Relaxed structures: I41/a SrMoO4(001) on Fm-3m BaO(100)

1 cell of SrMoO4(001) on 2 of BaO(100), with [010] along [001]; the film is strained by +2.3% and +2.3% in the plane and −2.1% along its normal. The learned potential PET-MAD placed the film on the substrate, for up to three pairs of terminations. DFT then relaxed up to 6 Å on each side of the interface, with the rest of the substrate held and the rest of the film rigid, and the same atoms of each slab alone.

The interface (14 Ba, 7 Mo, 42 O and 7 Sr atoms), relaxed in r2SCAN+rVV10:
70
Lattice="3.9007 3.9007 0 -3.9007 3.9007 0 0 0 51.2" pbc="T T F"
Ba -0.001 3.9 6.575
Ba 3.9 3.9 6.575
O -1.955 5.843 6.714
O 1.946 5.843 6.714
O -0.007 3.905 9.247
O 3.893 3.905 9.247
Ba -1.947 1.954 9.305
Ba 1.953 1.954 9.305
Ba 0 0 12.085
O -1.95 1.95 12.085
O 1.95 1.95 12.085
Ba 0 3.901 12.085
O 0 0 14.844
Ba -1.95 1.95 14.844
Ba 1.95 1.95 14.844
O 0 3.901 14.844
Ba 0 0 17.602
O -1.95 1.95 17.602
O 1.95 1.95 17.602
Ba 0 3.901 17.602
Ba -1.944 5.842 20.329
O -3.847 3.892 20.444
O -0.045 3.87 20.372
Ba 1.95 5.828 20.386
O 1.996 2.225 22.768
Ba 0.012 3.867 23.161
Ba -0.013 7.776 23.183
O 1.919 5.861 23.598
O 0.523 2.077 25.355
O -0.581 5.471 25.378
Sr 1.924 5.793 26.13
Mo -1.98 5.761 26.4
O 2.256 3.436 27.198
O -2.305 4.219 27.261
O -0.311 2.365 28.134
O 0.258 5.296 28.149
Mo -0.038 3.828 29.114
Sr -0.043 7.728 29.145
O 1.407 3.495 30.094
O -1.479 4.153 30.1
O -0.538 1.536 31.066
O 0.461 6.117 31.067
Sr -1.989 5.774 32.038
Mo 1.911 5.774 32.041
O -1.648 3.326 33.012
O 1.574 4.32 33.013
O 0.303 1.376 33.977
O -0.375 6.27 33.975
Mo -0.038 7.724 34.948
Sr -0.039 3.824 34.951
O -2.488 3.485 35.924
O 2.411 4.164 35.922
O 0.461 2.216 36.889
O -0.538 5.436 36.889
Mo -1.989 5.774 37.863
Sr 1.912 5.774 37.86
O 2.253 3.326 38.834
O -2.327 4.32 38.836
O -0.386 2.382 39.806
O 0.312 5.266 39.808
Mo -0.039 3.824 40.782
Sr -0.04 7.726 40.785
O 1.43 3.489 41.734
O -1.508 4.159 41.734
O -0.454 1.568 42.726
O 0.378 6.084 42.725
Sr -1.99 5.776 43.63
Mo 1.911 5.774 43.629
O -1.759 3.307 44.608
O 1.682 4.339 44.606

The strained slab of I41/a SrMoO4(001) alone (7 Mo, 28 O and 7 Sr atoms), relaxed in r2SCAN+rVV10:
42
Lattice="3.9007 3.9007 0 -3.9007 3.9007 0 0 0 33.6" pbc="T T F"
O 0.478 2.101 7.145
O -0.556 5.545 7.142
Mo -1.988 5.772 8.123
Sr 1.912 5.771 8.118
O 2.223 3.406 9.026
O -2.289 4.236 9.026
O -0.366 2.351 10.012
O 0.303 5.292 10.014
Mo -0.034 3.821 10.963
Sr -0.035 7.723 10.965
O 1.405 3.471 11.941
O -1.474 4.173 11.939
O -0.534 1.53 12.917
O 0.464 6.111 12.917
Sr -1.986 5.769 13.888
Mo 1.915 5.768 13.892
O -1.644 3.321 14.863
O 1.577 4.314 14.864
O 0.306 1.371 15.828
O -0.371 6.265 15.826
Sr -0.035 3.819 16.801
Mo -0.035 7.719 16.799
O -2.485 3.48 17.774
O 2.414 4.159 17.772
O 0.464 2.211 18.739
O -0.535 5.431 18.739
Mo -1.986 5.768 19.714
Sr 1.915 5.769 19.711
O 2.256 3.321 20.685
O -2.324 4.314 20.686
O -0.383 2.377 21.657
O 0.315 5.261 21.659
Mo -0.035 3.819 22.632
Sr -0.037 7.721 22.635
O 1.434 3.484 23.584
O -1.505 4.154 23.584
O -0.451 1.563 24.576
O 0.381 6.079 24.575
Sr -1.987 5.77 25.48
Mo 1.914 5.769 25.48
O -1.755 3.302 26.458
O 1.685 4.334 26.457
